Relaxed structures: F-43m GaAs(100) on Pnma CaSnO3(010)

2 cells of GaAs(100) on 1 of CaSnO3(010), with [001] along [001]; the film is strained by +0.6% and −2.5% in the plane and +0.9% along its normal. The learned potential PET-MAD placed the film on the substrate, for up to three pairs of terminations. DFT then relaxed up to 6 Å on each side of the interface, with the rest of the substrate held and the rest of the film rigid, and the same atoms of each slab alone.

The interface (16 As, 10 Ca, 16 Ga, 30 O and 10 Sn atoms), relaxed in r2SCAN+rVV10:
82
Lattice="5.5101 0 0 0 5.6828 0 0 0 53.76" pbc="T T F"
O 3.226 2.615 6.602
O 5.038 5.455 6.604
Ca 2.883 0.353 6.792
Ca 5.385 3.196 6.792
O 1.038 1.751 8.168
O 1.718 4.591 8.169
Sn 0.018 0.011 8.56
Sn 2.738 2.852 8.559
O 3.804 1.102 8.981
O 4.463 3.944 8.981
O 0.571 0.222 10.535
Ca 5.439 2.531 10.548
O 2.184 3.063 10.535
Ca 2.826 5.372 10.548
O 3.842 1.141 12.077
O 4.423 3.982 12.077
Sn 0 0 12.503
Sn 2.755 2.841 12.503
O 1.087 1.7 12.928
O 1.668 4.542 12.928
Ca 2.678 0.306 14.474
O 3.325 2.624 14.474
Ca 0.077 3.147 14.474
O 4.94 5.465 14.474
O 1.087 1.7 16.02
O 1.668 4.542 16.02
Sn 0 0 16.445
Sn 2.755 2.841 16.445
O 3.842 1.141 16.871
O 4.423 3.982 16.871
O 0.57 0.218 18.417
Ca 5.433 2.535 18.417
O 2.185 3.059 18.417
Ca 2.832 5.377 18.417
O 3.84 1.146 19.956
O 4.422 3.978 19.975
Sn 5.509 0.008 20.372
Sn 2.752 2.837 20.393
O 1.079 1.71 20.781
O 1.663 4.541 20.799
Ca 0.056 3.173 22.303
O 4.918 5.479 22.327
Ca 2.67 0.278 22.357
O 3.324 2.615 22.393
O 1.075 1.673 23.732
O 1.557 4.467 23.826
Sn 0.024 0.065 24.253
Sn 2.678 2.798 24.349
O 3.582 0.9 24.682
O 4.359 4.028 24.747
Ga 3.604 5.152 26.138
As 5.5 0.695 27.015
As 2.268 3.346 26.995
Ga 3.861 2.029 28.333
Ga 0.978 4.789 28.515
As 2.52 0.517 29.801
As 5.185 3.334 29.913
Ga 1.127 1.91 31.262
Ga 3.835 4.8 31.292
As 5.234 0.515 32.702
As 2.479 3.357 32.702
Ga 3.856 1.936 34.127
Ga 1.101 4.777 34.127
As 2.479 0.515 35.553
As 5.234 3.357 35.553
Ga 1.101 1.936 36.978
Ga 3.856 4.777 36.978
As 5.234 0.515 38.403
As 2.479 3.357 38.403
Ga 3.856 1.936 39.829
Ga 1.101 4.777 39.829
As 2.479 0.515 41.254
As 5.234 3.357 41.254
Ga 1.101 1.936 42.679
Ga 3.856 4.777 42.679
As 5.237 0.518 44.095
As 2.471 3.358 44.093
Ga 3.853 1.937 45.547
Ga 1.098 4.776 45.558
As 2.693 0.306 47.069
As 5.009 3.569 47.07
Ga 1.093 1.936 47.169

The strained slab of F-43m GaAs(100) alone (16 As and 16 Ga atoms), relaxed in r2SCAN+rVV10:
32
Lattice="5.5101 0 0 0 5.6828 0 0 0 33.6" pbc="T T F"
Ga 3.87 4.813 6.556
As 5.467 0.759 6.706
As 2.274 3.184 6.706
Ga 3.87 1.972 8.226
Ga 1.115 4.813 8.239
As 2.499 0.55 9.679
As 5.244 3.392 9.68
Ga 1.117 1.971 11.099
Ga 3.871 4.812 11.104
As 5.25 0.549 12.525
As 2.495 3.39 12.525
Ga 3.872 1.97 13.951
Ga 1.117 4.811 13.951
As 2.495 0.549 15.376
As 5.25 3.39 15.376
Ga 1.117 1.97 16.801
Ga 3.872 4.811 16.801
As 5.25 0.549 18.227
As 2.495 3.39 18.227
Ga 3.872 1.97 19.652
Ga 1.117 4.811 19.652
As 2.495 0.549 21.077
As 5.25 3.39 21.077
Ga 1.117 1.97 22.503
Ga 3.872 4.811 22.503
As 5.253 0.551 23.919
As 2.488 3.392 23.917
Ga 3.869 1.971 25.37
Ga 1.114 4.809 25.382
As 2.709 0.34 26.892
As 5.026 3.603 26.894
Ga 1.109 1.969 26.993

The interface (16 As, 10 Ca, 16 Ga, 30 O and 10 Sn atoms), relaxed in r2SCAN+rVV10:
82
Lattice="5.5101 0 0 0 5.6828 0 0 0 56" pbc="T T F"
O 3.768 1.106 7.543
O 4.495 3.949 7.542
Sn 5.419 0.029 7.954
Sn 2.847 2.871 7.953
O 1.173 1.613 8.292
O 1.582 4.454 8.293
Ca 2.654 0.288 9.825
Ca 0.101 3.129 9.825
O 3.332 2.624 9.907
O 4.933 5.465 9.908
O 1.091 1.69 11.411
O 1.663 4.531 11.412
Sn 2.755 2.835 11.866
Sn 0 5.676 11.867
O 3.842 1.141 12.29
O 4.423 3.982 12.29
O 0.57 0.218 13.835
Ca 5.433 2.535 13.835
O 2.185 3.059 13.835
Ca 2.832 5.377 13.835
O 3.842 1.141 15.381
O 4.423 3.982 15.381
Sn 0 0 15.807
Sn 2.755 2.841 15.807
O 1.087 1.7 16.232
O 1.668 4.542 16.232
Ca 2.678 0.306 17.778
O 3.325 2.624 17.778
Ca 0.077 3.147 17.778
O 4.94 5.465 17.778
O 1.087 1.7 19.324
O 1.668 4.542 19.324
Sn 0 0 19.749
Sn 2.755 2.841 19.749
O 3.842 1.141 20.175
O 4.423 3.982 20.175
O 0.579 0.224 21.711
Ca 5.428 2.537 21.71
O 2.181 3.062 21.728
Ca 2.821 5.364 21.679
O 3.803 1.093 23.208
O 4.428 3.984 23.276
Sn 5.485 0.015 23.668
Sn 2.745 2.836 23.701
O 1.038 1.705 24.117
O 1.62 4.532 24.137
Ca 2.636 0.369 25.518
Ca 5.442 3.185 25.545
O 3.332 2.511 25.574
O 5.018 5.515 25.719
Ga 4.876 0.415 27.534
As 0.777 2.162 28.245
As 3.078 4.723 28.259
Ga 4.665 3.406 29.677
Ga 1.981 0.603 29.777
As 0.505 4.877 31.127
As 3.307 2.052 31.184
Ga 4.671 0.609 32.581
Ga 1.893 3.477 32.567
As 0.531 2.039 34
As 3.286 4.881 34
Ga 1.909 0.619 35.425
Ga 4.664 3.46 35.425
As 3.286 2.039 36.85
As 0.531 4.881 36.85
Ga 4.664 0.619 38.276
Ga 1.909 3.46 38.276
As 0.531 2.039 39.701
As 3.286 4.881 39.701
Ga 1.909 0.619 41.126
Ga 4.664 3.46 41.126
As 3.286 2.039 42.551
As 0.531 4.881 42.551
Ga 4.664 0.619 43.977
Ga 1.909 3.46 43.977
As 0.535 2.042 45.393
As 3.279 4.882 45.391
Ga 4.661 3.461 46.844
Ga 1.905 0.617 46.856
As 3.501 1.83 48.366
As 0.307 5.093 48.368
Ga 1.901 3.459 48.467

The interface (16 As, 10 Ca, 16 Ga, 30 O and 10 Sn atoms), relaxed in r2SCAN+rVV10:
82
Lattice="5.5101 0 0 0 5.6828 0 0 0 56" pbc="T T F"
O 3.226 2.615 7.032
O 5.038 5.455 7.033
Ca 2.883 0.353 7.221
Ca 5.385 3.196 7.222
O 1.038 1.751 8.598
O 1.718 4.591 8.598
Sn 0.018 0.011 8.99
Sn 2.738 2.852 8.989
O 3.804 1.102 9.41
O 4.463 3.944 9.41
O 0.571 0.222 10.964
Ca 5.439 2.531 10.978
O 2.184 3.063 10.964
Ca 2.826 5.372 10.978
O 3.842 1.141 12.507
O 4.423 3.982 12.507
Sn 0 0 12.932
Sn 2.755 2.841 12.932
O 1.087 1.7 13.357
O 1.668 4.542 13.357
Ca 2.678 0.306 14.903
O 3.325 2.624 14.903
Ca 0.077 3.147 14.903
O 4.94 5.465 14.903
O 1.087 1.7 16.449
O 1.668 4.542 16.449
Sn 0 0 16.875
Sn 2.755 2.841 16.875
O 3.842 1.141 17.3
O 4.423 3.982 17.3
O 0.57 0.218 18.846
Ca 5.433 2.535 18.846
O 2.185 3.059 18.846
Ca 2.832 5.377 18.846
O 3.833 1.138 20.393
O 4.424 3.983 20.42
Sn 0 0.014 20.801
Sn 2.753 2.842 20.83
O 1.071 1.719 21.192
O 1.668 4.556 21.186
Ca 2.693 0.291 22.706
Ca 0.054 3.181 22.73
O 3.346 2.58 22.817
O 4.917 5.496 22.789
O 1.149 1.66 24.084
O 1.639 4.465 24.099
Sn 0.119 0.101 24.668
Sn 2.659 2.829 24.796
O 4.464 3.761 25.032
O 3.734 1.024 25.357
As 5.166 4.348 26.665
Ga 3.692 0.583 27.216
Ga 1.52 2.936 27.33
As 5.215 1.853 28.704
As 2.338 4.819 28.722
Ga 3.819 3.373 30.071
Ga 0.962 0.444 30.225
As 2.417 1.923 31.529
As 5.133 4.708 31.616
Ga 3.779 0.476 32.996
Ga 1.024 3.318 32.996
As 5.156 1.897 34.422
As 2.401 4.738 34.422
Ga 1.024 0.476 35.847
Ga 3.779 3.318 35.847
As 2.401 1.897 37.272
As 5.156 4.738 37.272
Ga 3.779 0.476 38.698
Ga 1.024 3.318 38.698
As 5.156 1.897 40.123
As 2.401 4.738 40.123
Ga 1.024 0.476 41.548
Ga 3.779 3.318 41.548
As 2.401 1.897 42.974
As 5.156 4.738 42.974
Ga 3.787 0.455 44.397
Ga 1.013 3.337 44.403
As 5.153 1.894 45.828
As 2.4 4.742 45.864
Ga 1.361 0.827 47.193
Ga 3.436 2.964 47.184
As 2.368 1.934 48.983

The strained slab of F-43m GaAs(100) alone (16 As and 16 Ga atoms), relaxed in r2SCAN+rVV10:
32
Lattice="5.5101 0 0 0 5.6828 0 0 0 38.4" pbc="T T F"
As 5.222 4.797 7.486
Ga 4.153 0.129 9.281
Ga 0.699 3.7 9.28
As 5.177 1.919 10.613
As 2.43 4.751 10.655
Ga 1.061 0.518 12.073
Ga 3.801 3.32 12.085
As 2.43 1.916 13.513
As 5.189 4.761 13.495
Ga 3.809 0.496 14.925
Ga 1.054 3.338 14.925
As 5.187 1.917 16.35
As 2.432 4.759 16.35
Ga 1.054 0.496 17.775
Ga 3.809 3.338 17.775
As 2.432 1.917 19.201
As 5.187 4.759 19.201
Ga 3.809 0.496 20.626
Ga 1.054 3.338 20.626
As 5.187 1.917 22.051
As 2.432 4.759 22.051
Ga 1.054 0.496 23.477
Ga 3.809 3.338 23.477
As 2.432 1.917 24.902
As 5.187 4.759 24.902
Ga 3.818 0.475 26.326
Ga 1.043 3.358 26.332
As 5.183 1.915 27.756
As 2.43 4.762 27.792
Ga 1.391 0.847 29.121
Ga 3.466 2.984 29.112
As 2.398 1.954 30.911
